Relaxed structures from a DFT study of these cases:
- a 2-atom W cluster on bare TiC(100)
- a single W adatom on bare TiC(100)
- a 3-atom W cluster on bare TiC(100)
- a 4-atom W cluster on bare TiC(100)
- a 5-atom W cluster on bare TiC(100)
- a 6-atom W cluster on bare TiC(100)

They can include metastable forms and reference structures, such as a clean host or a free molecule. Learned potentials proposed many of the starting structures, and made any amorphous part.

A slab (C52Ti52W), relaxed in r2SCAN+rVV10 with the first 52 atoms held:
105
Lattice="11.0156 0 0 0 11.0156 0 0 0 25" pbc="T T F"
C 0 0 2
Ti 2.118 0.424 2
C 4.237 0.847 2
Ti 6.355 1.271 2
C 8.474 1.695 2
Ti 10.592 2.118 2
C 1.695 2.542 2
Ti 3.813 2.966 2
C 5.932 3.389 2
Ti 8.05 3.813 2
C 10.168 4.237 2
Ti 1.271 4.66 2
C 3.389 5.084 2
Ti 5.508 5.508 2
C 7.626 5.932 2
Ti 9.745 6.355 2
C 0.847 6.779 2
Ti 2.966 7.202 2
C 5.084 7.626 2
Ti 7.202 8.05 2
C 9.321 8.474 2
Ti 0.424 8.897 2
C 2.542 9.321 2
Ti 4.66 9.745 2
C 6.779 10.168 2
Ti 8.897 10.592 2
Ti 0 0 4.16
C 2.118 0.424 4.16
Ti 4.237 0.847 4.16
C 6.355 1.271 4.16
Ti 8.474 1.695 4.16
C 10.592 2.118 4.16
Ti 1.695 2.542 4.16
C 3.813 2.966 4.16
Ti 5.932 3.389 4.16
C 8.05 3.813 4.16
Ti 10.168 4.237 4.16
C 1.271 4.66 4.16
Ti 3.389 5.084 4.16
C 5.508 5.508 4.16
Ti 7.626 5.932 4.16
C 9.745 6.355 4.16
Ti 0.847 6.779 4.16
C 2.966 7.202 4.16
Ti 5.084 7.626 4.16
C 7.202 8.05 4.16
Ti 9.321 8.474 4.16
C 0.424 8.897 4.16
Ti 2.542 9.321 4.16
C 4.66 9.745 4.16
Ti 6.779 10.168 4.16
C 8.897 10.592 4.16
Ti 2.128 0.434 6.278
C 4.229 0.85 6.321
Ti 6.376 1.27 6.282
C 8.474 1.695 6.313
Ti 10.571 2.119 6.282
C 1.703 2.539 6.321
Ti 3.804 2.955 6.278
Ti 8.045 3.819 6.286
C 10.152 4.246 6.311
Ti 1.262 4.687 6.283
Ti 5.498 5.494 6.311
C 7.621 5.93 6.316
Ti 9.738 6.364 6.286
C 0.847 6.785 6.32
Ti 2.966 7.202 6.291
C 5.085 7.619 6.32
Ti 7.209 8.041 6.286
C 9.326 8.475 6.316
Ti 0.433 8.911 6.311
Ti 4.67 9.718 6.283
C 6.795 10.159 6.311
Ti 8.902 10.586 6.286
C 0.014 0.008 6.35
C 5.917 3.382 6.35
C 3.385 5.076 6.353
C 2.546 9.329 6.353
Ti 10.962 0 8.433
Ti 4.433 0.709 8.374
Ti 8.473 1.695 8.393
Ti 1.499 2.681 8.374
Ti 5.985 3.39 8.433
Ti 10.11 4.278 8.381
Ti 3.366 5.142 8.438
Ti 7.62 5.941 8.391
Ti 0.823 6.794 8.393
Ti 5.109 7.611 8.393
Ti 9.326 8.464 8.391
Ti 2.565 9.263 8.438
Ti 6.837 10.127 8.381
C 6.408 1.239 8.498
C 10.539 2.15 8.498
C 8.018 3.813 8.505
C 1.22 4.708 8.496
C 5.496 5.492 8.51
C 9.733 6.371 8.498
C 2.966 7.203 8.52
C 7.214 8.034 8.498
C 0.436 8.913 8.51
C 4.711 9.696 8.495
C 8.93 10.592 8.505
C 2.167 0.484 8.86
C 3.765 2.906 8.856
W 2.967 1.696 10.117

A slab (C52Ti52W), relaxed in RPBE with the first 52 atoms held:
105
Lattice="11.0156 0 0 0 11.0156 0 0 0 25" pbc="T T F"
C 0 0 2
Ti 2.118 0.424 2
C 4.237 0.847 2
Ti 6.355 1.271 2
C 8.474 1.695 2
Ti 10.592 2.118 2
C 1.695 2.542 2
Ti 3.813 2.966 2
C 5.932 3.389 2
Ti 8.05 3.813 2
C 10.168 4.237 2
Ti 1.271 4.66 2
C 3.389 5.084 2
Ti 5.508 5.508 2
C 7.626 5.932 2
Ti 9.745 6.355 2
C 0.847 6.779 2
Ti 2.966 7.202 2
C 5.084 7.626 2
Ti 7.202 8.05 2
C 9.321 8.474 2
Ti 0.424 8.897 2
C 2.542 9.321 2
Ti 4.66 9.745 2
C 6.779 10.168 2
Ti 8.897 10.592 2
Ti 0 0 4.16
C 2.118 0.424 4.16
Ti 4.237 0.847 4.16
C 6.355 1.271 4.16
Ti 8.474 1.695 4.16
C 10.592 2.118 4.16
Ti 1.695 2.542 4.16
C 3.813 2.966 4.16
Ti 5.932 3.389 4.16
C 8.05 3.813 4.16
Ti 10.168 4.237 4.16
C 1.271 4.66 4.16
Ti 3.389 5.084 4.16
C 5.508 5.508 4.16
Ti 7.626 5.932 4.16
C 9.745 6.355 4.16
Ti 0.847 6.779 4.16
C 2.966 7.202 4.16
Ti 5.084 7.626 4.16
C 7.202 8.05 4.16
Ti 9.321 8.474 4.16
C 0.424 8.897 4.16
Ti 2.542 9.321 4.16
C 4.66 9.745 4.16
Ti 6.779 10.168 4.16
C 8.897 10.592 4.16
Ti 2.127 0.433 6.294
Ti 6.372 1.27 6.31
C 8.474 1.695 6.342
Ti 10.575 2.119 6.31
Ti 3.805 2.957 6.294
Ti 8.045 3.817 6.314
C 10.154 4.245 6.339
Ti 1.263 4.684 6.312
Ti 5.499 5.494 6.338
C 7.621 5.93 6.344
Ti 9.739 6.364 6.313
C 0.847 6.785 6.348
Ti 2.966 7.202 6.32
C 5.084 7.62 6.348
Ti 7.208 8.041 6.313
C 9.326 8.475 6.344
Ti 0.433 8.911 6.338
Ti 4.668 9.722 6.312
C 6.793 10.16 6.339
Ti 8.902 10.588 6.314
C 0.015 0.008 6.38
C 4.228 0.851 6.353
C 1.704 2.538 6.353
C 5.917 3.382 6.38
C 3.385 5.075 6.382
C 2.546 9.33 6.382
Ti 4.416 0.719 8.437
Ti 8.473 1.695 8.445
Ti 1.515 2.67 8.437
Ti 10.114 4.275 8.433
Ti 7.621 5.939 8.444
Ti 0.824 6.794 8.446
Ti 5.107 7.611 8.446
Ti 9.325 8.466 8.444
Ti 6.833 10.13 8.433
Ti 10.965 0.001 8.491
Ti 5.983 3.389 8.491
Ti 3.367 5.14 8.496
Ti 2.564 9.265 8.496
C 6.403 1.241 8.566
C 10.544 2.149 8.567
C 8.019 3.812 8.578
C 1.223 4.704 8.564
C 5.497 5.494 8.58
C 9.734 6.371 8.569
C 2.966 7.203 8.595
C 7.213 8.034 8.569
C 0.434 8.911 8.58
C 4.709 9.701 8.564
C 8.928 10.593 8.578
C 2.164 0.479 8.99
C 3.767 2.91 8.99
W 2.966 1.695 10.256

A slab (C52Ti52W), relaxed in PBEsol with the first 52 atoms held:
105
Lattice="11.0156 0 0 0 11.0156 0 0 0 25" pbc="T T F"
C 0 0 2
Ti 2.118 0.424 2
C 4.237 0.847 2
Ti 6.355 1.271 2
C 8.474 1.695 2
Ti 10.592 2.118 2
C 1.695 2.542 2
Ti 3.813 2.966 2
C 5.932 3.389 2
Ti 8.05 3.813 2
C 10.168 4.237 2
Ti 1.271 4.66 2
C 3.389 5.084 2
Ti 5.508 5.508 2
C 7.626 5.932 2
Ti 9.745 6.355 2
C 0.847 6.779 2
Ti 2.966 7.202 2
C 5.084 7.626 2
Ti 7.202 8.05 2
C 9.321 8.474 2
Ti 0.424 8.897 2
C 2.542 9.321 2
Ti 4.66 9.745 2
C 6.779 10.168 2
Ti 8.897 10.592 2
Ti 0 0 4.16
C 2.118 0.424 4.16
Ti 4.237 0.847 4.16
C 6.355 1.271 4.16
Ti 8.474 1.695 4.16
C 10.592 2.118 4.16
Ti 1.695 2.542 4.16
C 3.813 2.966 4.16
Ti 5.932 3.389 4.16
C 8.05 3.813 4.16
Ti 10.168 4.237 4.16
C 1.271 4.66 4.16
Ti 3.389 5.084 4.16
C 5.508 5.508 4.16
Ti 7.626 5.932 4.16
C 9.745 6.355 4.16
Ti 0.847 6.779 4.16
C 2.966 7.202 4.16
Ti 5.084 7.626 4.16
C 7.202 8.05 4.16
Ti 9.321 8.474 4.16
C 0.424 8.897 4.16
Ti 2.542 9.321 4.16
C 4.66 9.745 4.16
Ti 6.779 10.168 4.16
C 8.897 10.592 4.16
C 0.012 0.008 6.323
Ti 2.128 0.434 6.271
C 4.232 0.848 6.291
Ti 6.378 1.269 6.26
C 8.474 1.695 6.288
Ti 10.57 2.12 6.26
C 1.7 2.541 6.291
Ti 3.804 2.955 6.271
C 5.919 3.381 6.323
Ti 8.045 3.818 6.266
C 10.152 4.247 6.285
Ti 1.26 4.689 6.262
C 3.384 5.077 6.325
Ti 5.499 5.493 6.287
C 7.621 5.93 6.29
Ti 9.738 6.365 6.266
C 0.846 6.787 6.294
Ti 2.966 7.202 6.271
C 5.085 7.617 6.294
Ti 7.209 8.04 6.266
C 9.326 8.475 6.29
Ti 0.432 8.912 6.288
C 2.547 9.328 6.325
Ti 4.671 9.716 6.262
C 6.795 10.158 6.285
Ti 8.902 10.587 6.266
Ti 4.435 0.706 8.328
Ti 8.474 1.695 8.35
Ti 1.497 2.684 8.328
Ti 10.111 4.279 8.339
Ti 7.621 5.938 8.348
Ti 0.825 6.798 8.35
Ti 5.107 7.607 8.35
Ti 9.326 8.467 8.348
Ti 6.836 10.126 8.339
Ti 10.963 0.004 8.386
Ti 5.984 3.385 8.386
Ti 3.364 5.14 8.39
Ti 2.568 9.264 8.39
C 6.412 1.239 8.461
C 10.535 2.151 8.461
C 8.019 3.813 8.465
C 1.218 4.714 8.458
C 5.496 5.491 8.473
C 9.732 6.373 8.459
C 2.966 7.202 8.477
C 7.215 8.032 8.459
C 0.436 8.914 8.473
C 4.714 9.691 8.458
C 8.928 10.592 8.465
C 2.171 0.489 8.785
C 3.761 2.901 8.785
W 2.966 1.694 10.051

A slab (C52Ti52W2, net moment 0.9 μB), relaxed in r2SCAN+rVV10 with the first 52 atoms held:
106
Lattice="11.0156 0 0 0 11.0156 0 0 0 25" pbc="T T F"
C 0 0 2
Ti 2.118 0.424 2
C 4.237 0.847 2
Ti 6.355 1.271 2
C 8.474 1.695 2
Ti 10.592 2.118 2
C 1.695 2.542 2
Ti 3.813 2.966 2
C 5.932 3.389 2
Ti 8.05 3.813 2
C 10.168 4.237 2
Ti 1.271 4.66 2
C 3.389 5.084 2
Ti 5.508 5.508 2
C 7.626 5.932 2
Ti 9.745 6.355 2
C 0.847 6.779 2
Ti 2.966 7.202 2
C 5.084 7.626 2
Ti 7.202 8.05 2
C 9.321 8.474 2
Ti 0.424 8.897 2
C 2.542 9.321 2
Ti 4.66 9.745 2
C 6.779 10.168 2
Ti 8.897 10.592 2
Ti 0 0 4.16
C 2.118 0.424 4.16
Ti 4.237 0.847 4.16
C 6.355 1.271 4.16
Ti 8.474 1.695 4.16
C 10.592 2.118 4.16
Ti 1.695 2.542 4.16
C 3.813 2.966 4.16
Ti 5.932 3.389 4.16
C 8.05 3.813 4.16
Ti 10.168 4.237 4.16
C 1.271 4.66 4.16
Ti 3.389 5.084 4.16
C 5.508 5.508 4.16
Ti 7.626 5.932 4.16
C 9.745 6.355 4.16
Ti 0.847 6.779 4.16
C 2.966 7.202 4.16
Ti 5.084 7.626 4.16
C 7.202 8.05 4.16
Ti 9.321 8.474 4.16
C 0.424 8.897 4.16
Ti 2.542 9.321 4.16
C 4.66 9.745 4.16
Ti 6.779 10.168 4.16
C 8.897 10.592 4.16
C 1.695 2.542 6.204
Ti 2.125 0.421 6.261
C 4.239 0.847 6.326
Ti 6.377 1.268 6.279
C 8.488 1.701 6.346
Ti 10.595 2.124 6.262
Ti 3.81 2.96 6.262
C 5.917 3.383 6.346
Ti 8.028 3.816 6.28
C 10.166 4.237 6.327
Ti 1.265 4.663 6.259
Ti 5.494 5.499 6.305
C 7.607 5.936 6.314
Ti 9.735 6.382 6.282
Ti 2.957 7.189 6.311
C 5.079 7.621 6.323
Ti 7.202 8.05 6.283
C 9.326 8.479 6.323
Ti 0.432 8.911 6.311
Ti 4.67 9.718 6.282
C 6.798 10.164 6.314
Ti 8.911 10.6 6.305
C 0.019 0.014 6.386
C 3.371 5.07 6.386
C 0.845 6.774 6.355
C 2.544 9.325 6.355
Ti 1.695 2.542 8.223
Ti 4.405 0.738 8.36
Ti 8.45 1.702 8.429
Ti 5.955 3.381 8.429
Ti 9.999 4.347 8.36
Ti 7.579 5.962 8.382
Ti 0.81 6.823 8.437
Ti 5.096 7.622 8.395
Ti 9.309 8.478 8.395
Ti 2.579 9.277 8.437
Ti 6.826 10.138 8.382
C 6.405 1.253 8.497
C 8 3.831 8.498
Ti 3.41 5.124 8.494
C 5.469 5.503 8.518
C 9.703 6.385 8.488
C 2.967 7.193 8.534
C 7.202 8.05 8.502
C 0.422 8.906 8.535
C 4.702 9.715 8.487
C 8.935 10.597 8.517
Ti 10.995 10.976 8.493
C 2.229 0.428 8.879
C 10.569 2.232 8.876
C 3.837 2.851 8.876
C 1.162 4.656 8.884
W 2.735 1.817 10.217
W 0.654 3.266 10.218

A slab (C52Ti52W2), relaxed in r2SCAN+rVV10 with the first 52 atoms held:
106
Lattice="11.0156 0 0 0 11.0156 0 0 0 25" pbc="T T F"
C 0 0 2
Ti 2.118 0.424 2
C 4.237 0.847 2
Ti 6.355 1.271 2
C 8.474 1.695 2
Ti 10.592 2.118 2
C 1.695 2.542 2
Ti 3.813 2.966 2
C 5.932 3.389 2
Ti 8.05 3.813 2
C 10.168 4.237 2
Ti 1.271 4.66 2
C 3.389 5.084 2
Ti 5.508 5.508 2
C 7.626 5.932 2
Ti 9.745 6.355 2
C 0.847 6.779 2
Ti 2.966 7.202 2
C 5.084 7.626 2
Ti 7.202 8.05 2
C 9.321 8.474 2
Ti 0.424 8.897 2
C 2.542 9.321 2
Ti 4.66 9.745 2
C 6.779 10.168 2
Ti 8.897 10.592 2
Ti 0 0 4.16
C 2.118 0.424 4.16
Ti 4.237 0.847 4.16
C 6.355 1.271 4.16
Ti 8.474 1.695 4.16
C 10.592 2.118 4.16
Ti 1.695 2.542 4.16
C 3.813 2.966 4.16
Ti 5.932 3.389 4.16
C 8.05 3.813 4.16
Ti 10.168 4.237 4.16
C 1.271 4.66 4.16
Ti 3.389 5.084 4.16
C 5.508 5.508 4.16
Ti 7.626 5.932 4.16
C 9.745 6.355 4.16
Ti 0.847 6.779 4.16
C 2.966 7.202 4.16
Ti 5.084 7.626 4.16
C 7.202 8.05 4.16
Ti 9.321 8.474 4.16
C 0.424 8.897 4.16
Ti 2.542 9.321 4.16
C 4.66 9.745 4.16
Ti 6.779 10.168 4.16
C 8.897 10.592 4.16
C 0.847 6.779 6.223
Ti 2.11 0.411 6.308
C 4.232 0.843 6.323
Ti 6.355 1.271 6.28
C 8.478 1.699 6.323
Ti 10.6 2.131 6.308
Ti 3.824 2.939 6.279
C 5.951 3.385 6.314
Ti 8.064 3.821 6.302
Ti 1.278 4.657 6.258
C 3.391 5.085 6.327
Ti 5.53 5.504 6.277
C 7.641 5.938 6.348
Ti 9.746 6.36 6.256
Ti 2.964 7.198 6.256
C 5.069 7.62 6.348
Ti 7.181 8.053 6.277
C 9.319 8.473 6.327
Ti 0.416 8.9 6.258
Ti 4.646 9.737 6.302
C 6.759 10.173 6.314
Ti 8.887 10.619 6.28
C 1.698 2.547 6.358
C 10.186 4.25 6.387
C 2.524 9.308 6.387
C 11.012 11.011 6.358
Ti 0.847 6.779 8.247
Ti 10.974 0.049 8.436
Ti 4.253 0.847 8.393
Ti 8.457 1.695 8.393
Ti 1.736 2.493 8.436
Ti 5.982 3.357 8.38
Ti 3.571 4.965 8.364
Ti 7.597 5.939 8.429
Ti 5.113 7.619 8.428
Ti 9.14 8.592 8.364
Ti 6.729 10.2 8.38
C 2.119 0.414 8.537
C 6.355 1.271 8.503
C 10.591 2.128 8.537
C 3.859 2.934 8.489
C 8.091 3.818 8.52
Ti 10.14 4.182 8.492
C 5.564 5.488 8.499
C 7.147 8.07 8.499
Ti 2.57 9.376 8.492
C 4.619 9.739 8.52
C 8.851 10.624 8.489
C 1.378 4.666 8.896
C 9.722 6.467 8.905
C 2.989 7.091 8.903
C 0.317 8.892 8.894
W 1.949 6.016 10.201
W 10.762 7.542 10.202

A slab (C52Ti52W2, net moment 0.3 μB), relaxed in RPBE with the first 52 atoms held:
106
Lattice="11.0156 0 0 0 11.0156 0 0 0 25" pbc="T T F"
C 0 0 2
Ti 2.118 0.424 2
C 4.237 0.847 2
Ti 6.355 1.271 2
C 8.474 1.695 2
Ti 10.592 2.118 2
C 1.695 2.542 2
Ti 3.813 2.966 2
C 5.932 3.389 2
Ti 8.05 3.813 2
C 10.168 4.237 2
Ti 1.271 4.66 2
C 3.389 5.084 2
Ti 5.508 5.508 2
C 7.626 5.932 2
Ti 9.745 6.355 2
C 0.847 6.779 2
Ti 2.966 7.202 2
C 5.084 7.626 2
Ti 7.202 8.05 2
C 9.321 8.474 2
Ti 0.424 8.897 2
C 2.542 9.321 2
Ti 4.66 9.745 2
C 6.779 10.168 2
Ti 8.897 10.592 2
Ti 0 0 4.16
C 2.118 0.424 4.16
Ti 4.237 0.847 4.16
C 6.355 1.271 4.16
Ti 8.474 1.695 4.16
C 10.592 2.118 4.16
Ti 1.695 2.542 4.16
C 3.813 2.966 4.16
Ti 5.932 3.389 4.16
C 8.05 3.813 4.16
Ti 10.168 4.237 4.16
C 1.271 4.66 4.16
Ti 3.389 5.084 4.16
C 5.508 5.508 4.16
Ti 7.626 5.932 4.16
C 9.745 6.355 4.16
Ti 0.847 6.779 4.16
C 2.966 7.202 4.16
Ti 5.084 7.626 4.16
C 7.202 8.05 4.16
Ti 9.321 8.474 4.16
C 0.424 8.897 4.16
Ti 2.542 9.321 4.16
C 4.66 9.745 4.16
Ti 6.779 10.168 4.16
C 8.897 10.592 4.16
Ti 2.124 0.424 6.275
Ti 6.375 1.269 6.307
Ti 10.597 2.122 6.272
C 1.695 2.542 6.259
Ti 3.808 2.962 6.272
Ti 8.03 3.816 6.307
Ti 1.265 4.66 6.274
Ti 5.493 5.498 6.332
C 7.608 5.935 6.34
Ti 9.736 6.379 6.309
Ti 2.956 7.189 6.338
C 5.079 7.621 6.349
Ti 7.202 8.05 6.309
C 9.326 8.479 6.349
Ti 0.433 8.911 6.338
Ti 4.669 9.721 6.309
C 6.797 10.165 6.34
Ti 8.912 10.601 6.332
C 0.02 0.016 6.419
C 4.237 0.85 6.359
C 8.49 1.702 6.376
C 5.915 3.383 6.375
C 10.168 4.235 6.359
C 3.369 5.069 6.419
C 0.845 6.773 6.385
C 2.544 9.327 6.385
Ti 1.694 2.542 8.326
Ti 4.404 0.736 8.419
Ti 10.001 4.349 8.419
Ti 7.578 5.961 8.432
Ti 5.098 7.623 8.444
Ti 9.307 8.476 8.444
Ti 6.827 10.139 8.432
Ti 8.451 1.703 8.485
Ti 5.954 3.381 8.485
Ti 0.809 6.824 8.493
Ti 2.58 9.277 8.493
C 6.407 1.253 8.567
C 7.998 3.831 8.567
Ti 3.414 5.135 8.557
C 5.47 5.504 8.589
C 9.702 6.384 8.554
C 2.969 7.195 8.61
C 7.202 8.05 8.572
C 0.42 8.905 8.61
C 4.703 9.716 8.554
C 8.935 10.596 8.588
Ti 10.991 10.965 8.557
C 2.234 0.417 9.031
C 10.553 2.232 9.042
C 3.852 2.852 9.042
C 1.155 4.667 9.031
W 2.779 1.795 10.343
W 0.611 3.289 10.343

A slab (C52Ti52W2), relaxed in PBEsol with the first 52 atoms held:
106
Lattice="11.0156 0 0 0 11.0156 0 0 0 25" pbc="T T F"
C 0 0 2
Ti 2.118 0.424 2
C 4.237 0.847 2
Ti 6.355 1.271 2
C 8.474 1.695 2
Ti 10.592 2.118 2
C 1.695 2.542 2
Ti 3.813 2.966 2
C 5.932 3.389 2
Ti 8.05 3.813 2
C 10.168 4.237 2
Ti 1.271 4.66 2
C 3.389 5.084 2
Ti 5.508 5.508 2
C 7.626 5.932 2
Ti 9.745 6.355 2
C 0.847 6.779 2
Ti 2.966 7.202 2
C 5.084 7.626 2
Ti 7.202 8.05 2
C 9.321 8.474 2
Ti 0.424 8.897 2
C 2.542 9.321 2
Ti 4.66 9.745 2
C 6.779 10.168 2
Ti 8.897 10.592 2
Ti 0 0 4.16
C 2.118 0.424 4.16
Ti 4.237 0.847 4.16
C 6.355 1.271 4.16
Ti 8.474 1.695 4.16
C 10.592 2.118 4.16
Ti 1.695 2.542 4.16
C 3.813 2.966 4.16
Ti 5.932 3.389 4.16
C 8.05 3.813 4.16
Ti 10.168 4.237 4.16
C 1.271 4.66 4.16
Ti 3.389 5.084 4.16
C 5.508 5.508 4.16
Ti 7.626 5.932 4.16
C 9.745 6.355 4.16
Ti 0.847 6.779 4.16
C 2.966 7.202 4.16
Ti 5.084 7.626 4.16
C 7.202 8.05 4.16
Ti 9.321 8.474 4.16
C 0.424 8.897 4.16
Ti 2.542 9.321 4.16
C 4.66 9.745 4.16
Ti 6.779 10.168 4.16
C 8.897 10.592 4.16
Ti 2.127 0.42 6.249
Ti 10.593 2.124 6.247
C 1.695 2.542 6.185
Ti 3.812 2.96 6.247
Ti 1.263 4.664 6.249
C 4.24 0.846 6.3
Ti 6.377 1.267 6.259
C 8.487 1.702 6.319
C 5.918 3.382 6.319
Ti 8.028 3.817 6.259
C 10.165 4.238 6.3
Ti 5.495 5.499 6.282
C 7.608 5.936 6.288
Ti 9.734 6.383 6.261
C 0.843 6.776 6.326
Ti 2.958 7.19 6.286
C 5.08 7.62 6.295
Ti 7.202 8.05 6.264
C 9.325 8.48 6.295
Ti 0.432 8.909 6.286
C 2.546 9.324 6.326
Ti 4.671 9.717 6.261
C 6.797 10.164 6.289
Ti 8.91 10.6 6.282
C 0.017 0.013 6.354
C 3.372 5.071 6.355
Ti 1.695 2.542 8.193
Ti 4.409 0.732 8.322
Ti 9.996 4.352 8.322
Ti 7.579 5.961 8.34
Ti 6.826 10.139 8.34
Ti 8.448 1.705 8.383
Ti 5.957 3.379 8.383
Ti 3.413 5.132 8.439
Ti 0.808 6.825 8.389
Ti 5.097 7.62 8.351
Ti 9.308 8.479 8.351
Ti 2.582 9.274 8.389
Ti 10.992 10.968 8.439
C 6.41 1.252 8.46
C 7.995 3.832 8.46
C 5.47 5.503 8.48
C 9.7 6.389 8.452
C 2.968 7.193 8.495
C 7.202 8.05 8.463
C 0.421 8.906 8.495
C 4.705 9.711 8.452
C 8.935 10.597 8.48
C 2.225 0.433 8.829
C 10.571 2.231 8.836
C 3.834 2.853 8.836
C 1.165 4.651 8.828
W 2.78 1.794 10.151
W 0.61 3.291 10.151

A slab (C52Ti52W3), relaxed in r2SCAN+rVV10 with the first 52 atoms held:
107
Lattice="11.0156 0 0 0 11.0156 0 0 0 25" pbc="T T F"
C 0 0 2
Ti 2.118 0.424 2
C 4.237 0.847 2
Ti 6.355 1.271 2
C 8.474 1.695 2
Ti 10.592 2.118 2
C 1.695 2.542 2
Ti 3.813 2.966 2
C 5.932 3.389 2
Ti 8.05 3.813 2
C 10.168 4.237 2
Ti 1.271 4.66 2
C 3.389 5.084 2
Ti 5.508 5.508 2
C 7.626 5.932 2
Ti 9.745 6.355 2
C 0.847 6.779 2
Ti 2.966 7.202 2
C 5.084 7.626 2
Ti 7.202 8.05 2
C 9.321 8.474 2
Ti 0.424 8.897 2
C 2.542 9.321 2
Ti 4.66 9.745 2
C 6.779 10.168 2
Ti 8.897 10.592 2
Ti 0 0 4.16
C 2.118 0.424 4.16
Ti 4.237 0.847 4.16
C 6.355 1.271 4.16
Ti 8.474 1.695 4.16
C 10.592 2.118 4.16
Ti 1.695 2.542 4.16
C 3.813 2.966 4.16
Ti 5.932 3.389 4.16
C 8.05 3.813 4.16
Ti 10.168 4.237 4.16
C 1.271 4.66 4.16
Ti 3.389 5.084 4.16
C 5.508 5.508 4.16
Ti 7.626 5.932 4.16
C 9.745 6.355 4.16
Ti 0.847 6.779 4.16
C 2.966 7.202 4.16
Ti 5.084 7.626 4.16
C 7.202 8.05 4.16
Ti 9.321 8.474 4.16
C 0.424 8.897 4.16
Ti 2.542 9.321 4.16
C 4.66 9.745 4.16
Ti 6.779 10.168 4.16
C 8.897 10.592 4.16
C 3.39 5.088 6.229
Ti 2.111 0.421 6.293
C 4.238 0.845 6.332
Ti 6.365 1.272 6.288
C 8.475 1.695 6.32
Ti 10.591 2.111 6.293
C 1.686 2.523 6.329
Ti 3.812 2.945 6.286
Ti 8.039 3.822 6.299
C 10.162 4.238 6.339
Ti 1.25 4.65 6.287
Ti 5.501 5.513 6.267
C 7.615 5.938 6.349
Ti 9.741 6.361 6.292
Ti 2.969 7.196 6.265
C 5.081 7.623 6.333
Ti 7.219 8.057 6.285
C 9.321 8.475 6.321
Ti 0.433 8.895 6.303
C 2.548 9.306 6.348
Ti 4.661 9.752 6.282
C 6.788 10.181 6.314
Ti 8.901 10.594 6.285
C 0.004 11.013 6.326
C 5.935 3.4 6.356
C 0.848 6.781 6.356
Ti 3.321 4.985 8.234
Ti 4.256 0.791 8.388
Ti 8.488 1.683 8.392
Ti 6.004 3.359 8.436
Ti 10.101 4.22 8.393
Ti 7.647 5.97 8.439
Ti 0.781 6.834 8.438
Ti 5.17 7.749 8.379
Ti 9.317 8.498 8.394
Ti 2.549 9.346 8.438
Ti 6.811 10.199 8.382
Ti 11.001 10.995 8.395
C 2.119 0.381 8.528
C 6.365 1.288 8.52
C 10.574 2.099 8.515
Ti 1.638 2.455 8.453
C 8.048 3.818 8.506
C 9.731 6.367 8.536
C 7.217 8.078 8.492
C 0.423 8.887 8.507
C 4.682 9.771 8.49
C 8.902 10.593 8.504
C 3.825 2.945 8.561
C 1.242 4.662 8.567
C 5.465 5.6 8.881
C 3.066 7.193 8.893
W 3.974 5.959 10.252
W 3.579 3.306 10.488
W 1.683 4.567 10.49

A slab (C52Ti52W3, net moment 1.8 μB), relaxed in r2SCAN+rVV10 with the first 52 atoms held:
107
Lattice="11.0156 0 0 0 11.0156 0 0 0 25" pbc="T T F"
C 0 0 2
Ti 2.118 0.424 2
C 4.237 0.847 2
Ti 6.355 1.271 2
C 8.474 1.695 2
Ti 10.592 2.118 2
C 1.695 2.542 2
Ti 3.813 2.966 2
C 5.932 3.389 2
Ti 8.05 3.813 2
C 10.168 4.237 2
Ti 1.271 4.66 2
C 3.389 5.084 2
Ti 5.508 5.508 2
C 7.626 5.932 2
Ti 9.745 6.355 2
C 0.847 6.779 2
Ti 2.966 7.202 2
C 5.084 7.626 2
Ti 7.202 8.05 2
C 9.321 8.474 2
Ti 0.424 8.897 2
C 2.542 9.321 2
Ti 4.66 9.745 2
C 6.779 10.168 2
Ti 8.897 10.592 2
Ti 0 0 4.16
C 2.118 0.424 4.16
Ti 4.237 0.847 4.16
C 6.355 1.271 4.16
Ti 8.474 1.695 4.16
C 10.592 2.118 4.16
Ti 1.695 2.542 4.16
C 3.813 2.966 4.16
Ti 5.932 3.389 4.16
C 8.05 3.813 4.16
Ti 10.168 4.237 4.16
C 1.271 4.66 4.16
Ti 3.389 5.084 4.16
C 5.508 5.508 4.16
Ti 7.626 5.932 4.16
C 9.745 6.355 4.16
Ti 0.847 6.779 4.16
C 2.966 7.202 4.16
Ti 5.084 7.626 4.16
C 7.202 8.05 4.16
Ti 9.321 8.474 4.16
C 0.424 8.897 4.16
Ti 2.542 9.321 4.16
C 4.66 9.745 4.16
Ti 6.779 10.168 4.16
C 8.897 10.592 4.16
Ti 2.115 0.422 6.196
C 0.007 -0.001 6.349
C 4.234 0.846 6.266
Ti 6.369 1.275 6.295
C 8.476 1.697 6.332
Ti 10.602 2.111 6.299
Ti 3.807 2.966 6.302
C 5.93 3.401 6.341
Ti 8.056 3.82 6.285
C 10.163 4.236 6.323
Ti 1.264 4.666 6.287
C 3.384 5.086 6.337
Ti 5.51 5.507 6.285
C 7.627 5.933 6.318
Ti 9.745 6.356 6.284
C 0.843 6.776 6.323
Ti 2.961 7.202 6.286
C 5.083 7.627 6.337
Ti 7.206 8.046 6.288
C 9.324 8.471 6.322
Ti 0.424 8.905 6.301
Ti 4.656 9.745 6.302
C 6.787 10.161 6.34
Ti 8.894 10.584 6.283
C 1.694 2.531 6.356
C 2.538 9.329 6.354
Ti 4.319 0.862 8.287
Ti 8.508 1.724 8.386
Ti 1.607 2.635 8.436
Ti 5.971 3.467 8.415
Ti 10.143 4.256 8.39
Ti 3.372 5.143 8.398
Ti 7.639 5.94 8.389
Ti 0.815 6.761 8.391
Ti 5.109 7.574 8.396
Ti 9.321 8.437 8.39
Ti 2.494 9.203 8.434
Ti 6.843 10.109 8.417
Ti 10.893 10.981 8.436
C 10.602 2.099 8.531
C 8.054 3.825 8.515
C 1.258 4.646 8.509
C 5.51 5.524 8.503
C 9.747 6.357 8.505
C 2.948 7.208 8.508
C 7.214 8.045 8.505
C 0.433 8.916 8.532
C 8.925 10.586 8.516
C 6.38 1.276 8.569
C 3.789 2.993 8.621
C 4.649 9.714 8.614
C 2.735 0.546 9.98
W 3.745 2.193 10.443
W 4.301 10.428 10.441
W 5.926 1.183 10.537
